Relaxed point defects in Sc3RhO6 (R-3)

Each is one defect in a periodic cell, named by the atoms that it adds and removes. Nearby atoms may have rearranged, and its site needn't be the most stable one. Unless it was free, the lattice is the bulk crystal's, which may come from another functional.

One interstitial Pd atom (O48PdRh8Sc24, charge +2), loosely relaxed in r2SCAN:
81
Lattice="0 0 -10.3168 -8.832 5.0992 -3.4389 8.832 5.0992 -3.4389" pbc="T T T"
O 0.667 8.724 -15.87
Sc -1.574 8.458 -15.24
O 2.772 7.911 -14.257
Pd 0.744 7.963 -13.913
Rh -8.817 5.097 -13.706
O 3.656 4.203 -13.07
O -1.006 8.721 -13.115
O -5.147 4.197 -13.039
O 0.571 3.698 -12.471
Sc -3.585 5.62 -12.468
O 0.93 6.429 -12.536
O -1.509 5.329 -12.441
O 7.285 5.292 -12.442
Sc 5.195 5.652 -12.444
Sc 2.464 8.103 -12.125
Rh 4.371 2.562 -12.038
Sc -1.37 3.382 -11.653
Sc 2.161 4.758 -11.673
O -5.32 6.487 -11.679
O -2.868 7.456 -11.653
Sc -6.551 4.879 -11.6
O 3.483 6.413 -11.557
Sc -0.836 7.137 -11.574
O 2.6 2.756 -11.024
O -3.373 3.996 -11.044
O 5.441 4.022 -11.029
O 0.76 8.6 -10.978
O 1.779 4.943 -9.662
O -1.033 3.618 -9.647
O -0.736 6.739 -9.623
O -6.926 5.059 -9.535
O -3.81 6.235 -9.078
O 0.973 1.208 -8.963
Sc 2.242 2.911 -9.007
Sc -3.006 4.275 -9.03
Sc 5.768 4.274 -9
O 5.029 6.209 -9.006
O 2.894 7.891 -9.017
Sc 0.801 8.203 -8.977
Rh -0.005 5.083 -8.645
Sc 3.075 5.946 -8.278
Sc -0.791 2.041 -8.201
O -2.872 2.352 -8.192
O 3.841 4.008 -8.229
Sc -5.709 6.052 -8.169
Sc -2.258 7.321 -8.247
O -0.948 8.97 -8.132
O -4.856 4.109 -8.034
O 1.041 6.536 -7.679
O 0.734 3.479 -7.595
O 7.077 5.241 -7.584
O -1.778 5.267 -7.616
Rh 4.433 2.587 -6.909
Rh -4.361 2.559 -6.832
O -2.741 7.443 -6.258
O -0.725 1.625 -6.188
O 3.358 6.202 -6.22
O -5.489 6.211 -6.14
Sc 1.362 6.679 -5.756
O 2.902 2.812 -5.59
Sc 0.805 3.046 -5.575
O 5.375 3.789 -5.581
Sc -2.213 5.379 -5.618
O -3.46 3.736 -5.499
Sc 6.678 5.415 -5.544
Rh 0.037 0.027 -5.157
Rh 4.408 7.643 -5.172
O -0.652 6.469 -4.917
Sc 3.628 4.605 -4.775
O 1.52 4.89 -4.783
Sc -2.22 2.202 -4.741
O -0.943 3.859 -4.745
Sc -5.219 4.603 -4.738
O -7.297 4.9 -4.704
O -3.68 6.037 -4.156
O 1.028 1.477 -4.125
O 5.153 6.026 -4.144
Rh -0.021 5.104 -3.483
O -2.646 2.353 -2.73
Sc 1.349 1.712 -2.106
O -0.573 1.413 -1.271

One interstitial Pd atom (O48PdRh8Sc24, charge +4), loosely relaxed in r2SCAN:
81
Lattice="0 0 -10.3168 -8.832 5.0992 -3.4389 8.832 5.0992 -3.4389" pbc="T T T"
O 0.688 8.704 -16.168
Sc -1.608 8.524 -15.233
O 2.601 7.782 -14.337
Pd 0.632 8.296 -13.909
Rh 0.024 5.124 -13.708
O -5.108 4.188 -13.083
O 3.678 4.174 -13.065
O -1.077 8.804 -13.051
O 0.571 3.634 -12.499
O 7.296 5.311 -12.499
Sc 5.184 5.654 -12.454
O -1.501 5.322 -12.416
Sc -3.573 5.628 -12.444
O 0.963 6.273 -12.336
Sc 2.377 7.902 -12.138
Rh -4.426 2.563 -12.042
Sc -6.568 4.851 -11.776
Sc -1.368 3.386 -11.631
Sc 2.171 4.706 -11.63
O -5.339 6.447 -11.629
O -2.865 7.457 -11.607
O 3.507 6.348 -11.488
Sc -0.804 7.111 -11.545
O 2.632 2.694 -11.02
O -3.385 4 -11.025
O 5.423 4.021 -11.019
O 0.727 8.586 -10.965
O -7.15 4.824 -9.674
O -1.034 3.632 -9.612
O 1.768 4.891 -9.615
O -0.732 6.703 -9.581
O 0.953 1.206 -9.029
Sc 2.246 2.892 -8.994
Sc -3.023 4.266 -9
Sc 5.734 4.287 -8.974
O -3.833 6.215 -9.038
O 5.024 6.238 -8.996
O 2.898 7.879 -9.014
Sc 0.805 8.162 -8.95
Rh -0.002 5.065 -8.597
Sc 3.066 5.932 -8.253
Sc -0.8 2.042 -8.177
O -2.877 2.339 -8.183
O 3.838 3.987 -8.185
Sc -5.753 5.949 -8.196
Sc -2.257 7.309 -8.23
O -0.956 8.981 -8.17
O -4.945 4.023 -8.114
O 0.73 3.449 -7.575
O -1.757 5.268 -7.563
O 1.051 6.483 -7.623
O 7.029 5.293 -7.545
Rh 4.427 2.558 -6.882
Rh -4.365 2.557 -6.841
O -5.449 6.216 -6.2
O 3.401 6.198 -6.209
O -2.664 7.421 -6.213
O -0.75 1.639 -6.143
Sc 1.461 6.724 -5.681
O 2.886 2.753 -5.6
Sc 0.803 3.067 -5.554
O -3.433 3.796 -5.572
O 5.361 3.766 -5.57
Sc -2.146 5.387 -5.543
Sc 6.641 5.429 -5.532
Rh -0.042 0.043 -5.082
Sc -5.199 4.611 -4.787
Sc 3.616 4.572 -4.759
Sc -2.241 2.242 -4.725
O -0.932 3.928 -4.714
O -7.295 4.902 -4.749
O 1.524 4.895 -4.745
O -0.451 6.718 -4.533
O 1.065 1.437 -4.16
O -3.647 6.037 -4.151
O 5.115 6.047 -4.142
Rh -8.82 5.105 -3.469
O -2.668 2.387 -2.706
Sc 1.363 1.708 -2.132
Rh 4.396 2.543 -1.728
O -0.591 1.43 -1.28

One interstitial Pd atom (O48PdRh8Sc24), loosely relaxed in r2SCAN:
81
Lattice="0 0 -10.3168 -8.832 5.0992 -3.4389 8.832 5.0992 -3.4389" pbc="T T T"
O 0.622 8.737 -15.981
Sc -1.488 8.499 -15.18
O 2.712 7.829 -14.373
Pd 0.526 7.842 -13.772
O 3.673 4.182 -13.056
O -5.165 4.19 -13.034
O -1.164 8.877 -13.01
O 7.289 5.308 -12.453
O 0.588 3.663 -12.444
O -1.537 5.321 -12.447
Sc -3.619 5.607 -12.426
Sc 5.205 5.63 -12.427
O 0.957 6.21 -12.249
Sc 2.35 8.015 -12.226
Rh 4.389 2.546 -12.026
Rh -4.396 2.56 -12.028
Sc -1.358 3.398 -11.641
Sc 2.194 4.727 -11.604
Sc -6.654 4.759 -11.588
O -5.362 6.422 -11.61
O 3.5 6.402 -11.561
Sc -0.819 7.143 -11.579
O -2.896 7.429 -11.618
O 2.621 2.686 -10.983
O -3.362 4.014 -11.003
O 5.427 4.015 -11.018
O 0.735 8.61 -10.94
O -1.035 3.613 -9.613
O 1.79 4.895 -9.595
O -0.744 6.717 -9.596
O -6.988 5.026 -9.541
O 0.951 1.191 -8.969
Sc 2.244 2.854 -8.966
Sc -3.027 4.26 -8.991
Sc 5.747 4.269 -8.968
O -3.82 6.22 -9.016
O 5.003 6.21 -8.979
O 2.891 7.862 -8.988
Sc 0.798 8.163 -8.955
Rh 0.001 5.076 -8.6
Sc -0.788 2.03 -8.184
O -2.872 2.339 -8.166
O 3.815 3.975 -8.176
Sc 3.056 5.924 -8.218
Sc -5.747 5.993 -8.172
Sc -2.259 7.326 -8.222
O -0.956 8.98 -8.181
O -4.926 4.037 -8.097
O 0.741 3.456 -7.565
O -1.789 5.265 -7.587
O 1.054 6.521 -7.61
O 7.039 5.28 -7.548
Rh 4.414 2.553 -6.869
Rh -4.386 2.549 -6.831
O -0.733 1.646 -6.162
O 3.389 6.19 -6.191
O -2.702 7.475 -6.222
O -5.462 6.183 -6.146
O 5.368 3.783 -5.566
Sc -2.209 5.403 -5.585
Sc 1.41 6.763 -5.635
O 2.9 2.793 -5.545
Sc 0.809 3.063 -5.541
O -3.472 3.75 -5.508
Sc 6.671 5.445 -5.536
Rh 0.005 0.051 -5.109
O -0.632 6.458 -4.904
O -0.944 3.881 -4.751
Sc 3.629 4.604 -4.751
Sc -2.235 2.216 -4.738
Sc -5.223 4.589 -4.729
O -7.3 4.884 -4.742
O 1.539 4.888 -4.743
O 1.059 1.498 -4.105
O -3.683 6.025 -4.127
O 5.17 6.025 -4.12
Rh -0.005 5.077 -3.434
O -2.592 2.39 -2.74
Sc 1.359 1.706 -2.096
O -0.583 1.448 -1.308
Rh 0.008 0.004 -0.004

One interstitial Pd atom (O48PdRh8Sc24, charge +1, atomic moments summing to 1 μB), loosely relaxed in r2SCAN:
81
Lattice="0 0 -10.3168 -8.832 5.0992 -3.4389 8.832 5.0992 -3.4389" pbc="T T T"
Rh 0.004 10.192 -17.162
O 0.633 8.727 -15.907
Sc -1.554 8.465 -15.201
O 2.732 7.856 -14.301
Pd 0.653 7.949 -13.836
O -5.154 4.182 -13.027
O 3.653 4.192 -13.05
O -1.109 8.761 -13.04
O 0.569 3.678 -12.448
O -1.532 5.317 -12.435
O 7.281 5.287 -12.433
Sc -3.608 5.607 -12.434
Sc 5.196 5.634 -12.423
O 0.937 6.317 -12.392
Sc 2.431 8.055 -12.162
Rh -4.404 2.545 -12.023
Rh 4.367 2.551 -12.019
Sc -1.37 3.383 -11.637
Sc -6.594 4.813 -11.59
Sc 2.158 4.751 -11.633
O -5.347 6.45 -11.636
Sc -0.833 7.124 -11.564
O -2.891 7.431 -11.616
O 3.491 6.399 -11.54
O 2.598 2.722 -10.995
O -3.371 3.999 -11.009
O 5.425 4.014 -11.01
O 0.755 8.589 -10.957
O -1.036 3.611 -9.618
O 1.778 4.918 -9.618
O -0.744 6.721 -9.598
O -6.948 5.038 -9.528
O 0.959 1.188 -8.955
Sc 2.236 2.877 -8.979
Sc -3.016 4.263 -8.997
Sc 5.756 4.258 -8.971
O -3.819 6.222 -9.035
O 5.013 6.199 -8.976
O 2.89 7.869 -8.987
Sc 0.796 8.176 -8.958
Rh -0.006 5.074 -8.608
Sc -0.793 2.024 -8.183
O -2.874 2.34 -8.166
O 3.822 3.983 -8.194
Sc 3.061 5.927 -8.231
Sc -5.731 6.02 -8.157
Sc -2.263 7.319 -8.225
O -0.956 8.967 -8.148
O -4.885 4.071 -8.042
O 0.732 3.46 -7.57
O -1.788 5.263 -7.588
O 7.059 5.25 -7.558
O 1.042 6.526 -7.629
Rh 4.415 2.564 -6.877
Rh -4.374 2.545 -6.814
O -0.731 1.62 -6.166
O 3.372 6.191 -6.191
O -2.734 7.454 -6.231
O -5.485 6.195 -6.13
Sc 1.386 6.72 -5.682
O 2.895 2.8 -5.552
O 5.366 3.781 -5.564
Sc -2.214 5.384 -5.588
Sc 0.801 3.049 -5.548
O -3.472 3.738 -5.487
Sc 6.673 5.422 -5.533
Rh 0.02 0.026 -5.12
O -0.651 6.466 -4.889
O -0.952 3.863 -4.752
Sc 3.622 4.601 -4.752
O 1.521 4.887 -4.756
Sc -2.23 2.2 -4.731
Sc -5.227 4.592 -4.722
O -7.306 4.885 -4.713
O 1.035 1.479 -4.107
O -3.689 6.028 -4.13
O 5.163 6.018 -4.121
Rh -0.026 5.086 -3.455
O -2.625 2.363 -2.727
Sc 1.344 1.706 -2.09
O -0.586 1.426 -1.278

One interstitial Pd atom (O48PdRh8Sc24, charge +3, atomic moments summing to 1 μB), loosely relaxed in r2SCAN:
81
Lattice="0 0 -10.3168 -8.832 5.0992 -3.4389 8.832 5.0992 -3.4389" pbc="T T T"
O 0.513 8.836 -15.775
Sc -1.63 8.269 -15.208
O 2.643 7.835 -14.447
O -5.11 4.165 -13.095
O -0.989 8.848 -13.064
O 3.647 4.181 -13.043
O 7.225 5.254 -12.583
O 0.585 3.672 -12.46
O -1.517 5.326 -12.477
Sc -3.568 5.65 -12.489
O 0.945 6.327 -12.493
Sc 5.154 5.625 -12.429
Sc 2.279 7.963 -12.401
Sc -1.373 3.405 -11.714
O -5.346 6.444 -11.663
O -2.839 7.459 -11.659
Sc -6.432 4.724 -11.638
Sc 2.143 4.779 -11.63
O 3.451 6.432 -11.606
Sc -0.768 7.12 -11.629
O -3.392 4.029 -11.07
O 2.622 2.727 -10.965
O 5.449 3.99 -11.002
O 0.778 8.534 -10.971
Pd 8.703 5.112 -10.927
O -1.04 3.762 -9.718
O 1.799 4.957 -9.599
O -0.715 6.735 -9.636
O -6.984 4.926 -9.537
Sc -3.117 4.293 -9.067
O -3.838 6.22 -9.056
Sc 2.276 2.928 -8.963
Sc 5.754 4.286 -8.973
O 5.012 6.215 -9
O 2.899 7.863 -9.001
Sc 0.824 8.155 -8.955
O 0.855 1.197 -8.921
Rh 0.014 5.145 -8.605
Rh -8.772 5.097 -8.375
Sc -0.874 2.374 -8.3
Sc -2.252 7.301 -8.273
O -2.882 2.362 -8.208
O -4.978 3.993 -8.161
O 3.835 4 -8.186
Sc -5.736 5.963 -8.162
Sc 3.056 5.965 -8.18
O -0.939 8.968 -8.174
O 0.721 3.502 -7.562
O -1.793 5.227 -7.635
O 7.063 5.267 -7.531
O 1.035 6.576 -7.531
Rh -4.409 2.549 -6.871
Rh 4.438 2.564 -6.904
O -2.751 7.381 -6.284
O -0.671 1.512 -6.196
O -5.468 6.193 -6.15
O 3.366 6.183 -6.159
O 2.909 2.76 -5.596
O -3.457 3.735 -5.558
O 5.374 3.769 -5.58
Sc -2.166 5.33 -5.624
Sc 0.861 3.077 -5.54
Sc 6.657 5.42 -5.511
Sc 1.375 6.776 -5.515
Rh 4.423 7.637 -5.166
O -0.937 3.816 -4.783
Sc -5.2 4.583 -4.781
Sc 3.636 4.582 -4.755
O 1.541 4.88 -4.755
O -0.62 6.498 -4.796
Sc -2.266 2.202 -4.722
O -7.287 4.886 -4.706
O -3.638 6.024 -4.18
O 1.082 1.495 -4.091
O 5.137 6.024 -4.122
Rh -0.002 5.081 -3.467
Rh 8.815 5.095 -3.454
O -2.646 2.359 -2.744
Sc 1.38 1.721 -2.07
Rh 4.374 2.54 -1.715
O -0.575 1.429 -1.298
